Relaxed surfaces of Sr2Ir3O8 (C2/m)

Miller indices refer to the conventional cell with roughly a = 11.4 Å, b = 6.5 Å, c = 5.5 Å, beta = 111.0°. A slab's termination, or an adsorbate's site, needn't be the most stable one. Unless it was free, the lattice is the bulk crystal's, which may come from another functional.

A (42-1) slab (30 Ir, 80 O and 20 Sr atoms), relaxed in r2SCAN+rVV10:
130
Lattice="6.9634 0 0 -2.1337 24.5691 0 0 0 25.0593" pbc="T T F"
Sr -0.598 6.968 7.919
Sr 1.817 19.253 7.919
O 1.528 8.432 7.986
O 3.943 20.717 7.986
O 0.172 0.269 8.088
O 2.587 12.553 8.088
O 3.303 2.372 8.218
O -1.245 14.657 8.218
O 0.977 2.841 8.261
O 3.392 15.125 8.261
Ir 1.838 0.969 8.375
Ir 4.253 13.254 8.375
O 4.051 5.546 8.525
Ir 2.847 7.263 8.503
O 4.472 8.377 8.504
O 5.485 11.836 8.461
O -0.498 17.831 8.525
Ir 5.262 19.547 8.503
O -0.077 20.662 8.504
O 0.936 24.121 8.461
Ir 2.429 4.05 8.567
O 1.437 5.786 8.555
Ir 4.844 16.334 8.567
O 3.851 18.07 8.555
Sr 5.606 2.069 8.943
Sr 1.058 14.354 8.943
Sr 1.934 10.562 9.512
Sr 4.349 22.847 9.512
O 2.363 0.965 10.249
O 4.777 13.249 10.249
O 6.027 6.761 10.297
O 1.478 19.046 10.297
O 2.945 4.271 10.429
O 3.499 7.097 10.413
Ir 5.027 8.498 10.419
Ir 5.777 11.545 10.38
O 5.36 16.555 10.429
O -1.049 19.381 10.413
Ir 0.479 20.782 10.419
Ir 1.229 23.829 10.38
O 5.082 0.308 10.548
Ir 4.598 5.361 10.503
O -0.255 9.719 10.468
O 4.167 10.317 10.506
O 0.533 12.593 10.548
Ir 0.05 17.646 10.503
O 2.16 22.003 10.468
O -0.382 22.601 10.506
O 5.811 3.769 10.626
O 1.262 16.054 10.626
Sr 1.248 6.11 11.088
Sr 3.662 18.395 11.088
Sr 2.285 2.525 12.036
Sr 4.699 14.809 12.036
O 1.665 10.856 12.31
O 4.08 23.141 12.31
O 5.452 8.587 12.36
O -0.804 11.371 12.415
O 0.903 20.871 12.36
O 1.61 23.656 12.415
Ir 5.373 0.362 12.53
O 4.888 5.055 12.451
Ir 0.198 9.564 12.495
Ir 0.825 12.646 12.53
O 0.339 17.339 12.451
Ir 2.613 21.849 12.495
O 0.039 1.637 12.645
Ir 5.999 3.444 12.565
O 1.31 7.953 12.608
O 2.453 13.921 12.644
Ir 1.451 15.728 12.565
O 3.725 20.238 12.608
O 4.532 2.152 12.749
O 0.746 4.421 12.699
O -0.016 14.436 12.749
O 3.161 16.706 12.699
Sr 3.913 10.484 13.023
Sr -0.636 22.768 13.023
Sr 4.95 6.898 13.971
Sr 0.401 19.182 13.971
O 0.387 9.239 14.434
O 2.802 21.523 14.434
O 5.664 0.415 14.511
O 1.116 12.7 14.511
O 2.031 2.691 14.553
O 6.453 3.289 14.591
Ir 1.17 4.51 14.64
O 2.698 5.911 14.646
Ir 1.599 7.646 14.557
O 3.252 8.737 14.63
O 4.446 14.976 14.553
O 1.904 15.574 14.591
Ir 3.585 16.795 14.64
O 5.113 18.196 14.646
Ir 4.014 19.931 14.557
O -1.296 21.022 14.63
Ir 0.42 1.463 14.68
Ir 2.835 13.748 14.68
O 0.171 6.247 14.763
O 3.835 12.043 14.81
O 2.585 18.531 14.763
O -0.714 24.327 14.81
Sr 4.263 2.446 15.548
Sr -0.285 14.73 15.548
Sr 0.591 10.939 16.117
Sr 3.006 23.223 16.117
O 4.761 7.222 16.504
O 2.147 7.462 16.534
Ir 3.769 8.958 16.492
O 0.212 19.507 16.504
O 4.562 19.747 16.534
Ir -0.78 21.243 16.492
O 0.713 1.172 16.598
O 1.726 4.631 16.555
Ir 3.351 5.745 16.556
O 3.128 13.456 16.598
O 4.141 16.915 16.555
Ir -1.198 18.03 16.556
Ir 4.36 12.039 16.684
Ir -0.189 24.324 16.684
O 5.22 10.167 16.798
O 2.894 10.636 16.841
O 0.672 22.452 16.798
O -1.654 22.92 16.841
O 3.611 0.455 16.971
O -0.938 12.739 16.971
O 4.669 4.576 17.073
Sr -0.168 6.04 17.141
O 0.121 16.861 17.073
Sr 2.247 18.324 17.141

A (71-1) slab (24 Ir, 64 O and 16 Sr atoms), relaxed in r2SCAN+rVV10 with the first 44 atoms held:
104
Lattice="8.3408 0 0 1.5099 13.7795 0 0 0 29.0779" pbc="T T F"
Sr 7.092 0.341 11.983
O 5.305 4.935 12.196
Ir 1.359 7.562 12.19
O 5.754 10.189 12.185
Sr 2.456 1.003 12.398
O 8.605 3.79 12.612
Ir 4.326 6.65 12.573
O 8.519 9.226 12.558
O 3.153 3.283 12.823
O 3.055 8.06 13.123
O 5.945 7.553 13.334
O 6.03 2.117 13.388
Ir 1.883 4.693 13.373
Sr 3.753 10.339 13.549
O 0.455 1.154 13.762
Ir 4.85 3.781 13.756
O 0.904 6.408 13.751
Sr 7.457 11.002 13.963
Ir 7.817 2.869 14.139
O 3.669 5.445 14.124
O 3.755 0.009 14.178
O 8.154 13.282 14.389
O 6.546 4.279 14.689
Ir 5.374 0.912 14.939
O 1.095 3.772 14.9
O 2.691 12.115 14.954
Sr 7.244 6.559 15.115
Ir 0 0 15.322
O 4.395 2.627 15.316
O 5.456 11.153 15.327
Sr 2.607 7.221 15.529
O 7.16 1.664 15.69
O 8.756 10.008 15.744
Ir 4.477 12.868 15.705
O 3.305 9.501 15.955
O 1.696 0.498 16.255
O 6.182 8.334 16.52
Ir 2.034 10.91 16.505
O 6.096 13.77 16.466
Sr 2.394 2.778 16.68
O 8.947 7.372 16.893
Ir 5.001 9.999 16.888
O 9.396 12.625 16.882
Sr 6.098 3.44 17.095
O 4.838 1.606 8.067
Sr 8.669 12.529 8.098
O 7.641 0.989 8.289
Ir 6.425 2.442 8.818
O 3.833 13.582 8.78
O 5.729 4.169 9.108
O 6.709 12.704 9.228
Ir 0.996 1.403 9.258
O 8.294 3.055 9.383
O 1.712 11.182 9.376
Ir 4.064 0.548 9.519
Sr 3.804 8.806 9.591
O 4.637 10.916 9.644
O 2.734 1.948 10.039
Ir 3.291 12.212 10.174
O 5.657 1.515 10.324
O 7.378 9.725 10.268
Sr 3.738 4.059 10.491
O 0.682 0.049 10.622
O 1.794 8.684 10.646
Ir 6.244 11.408 10.659
Sr 7.369 4.851 10.856
O 5.131 7.549 11.016
Ir 9.187 10.388 10.977
O 4.967 13.026 11.026
O 8.009 7.077 11.303
O 7.983 11.836 11.582
O 2.545 11.203 11.685
O 2.539 5.879 11.785
Ir 6.755 8.476 11.788
Ir 7.946 9.084 17.29
O 3.821 11.681 17.293
O 3.813 6.357 17.395
O 6.716 5.725 17.495
O 6.691 10.483 17.775
O 1.392 4.533 18.053
Ir 5.512 7.173 18.101
O 1.229 10.011 18.062
Sr 7.332 12.71 18.222
Ir 8.455 6.152 18.419
O 4.566 8.877 18.432
O 4.17 3.733 18.46
Sr 2.621 13.502 18.588
O 7.532 2.265 18.756
O 7.322 7.835 18.809
Ir 3.067 5.349 18.905
O 2.116 1.834 19.039
O 1.721 6.643 19.434
Sr 2.556 8.752 19.487
Ir 0.784 3.232 19.561
O 4.896 0.728 19.694
O 4.646 6.381 19.703
Ir 3.853 2.379 19.824
O 7.989 4.856 19.849
O 8.971 13.393 19.97
Ir 6.764 1.339 20.262
O 2.524 3.979 20.299
O 5.549 2.791 20.794
O 8.352 2.175 21.012
Sr 6.028 5.031 20.98
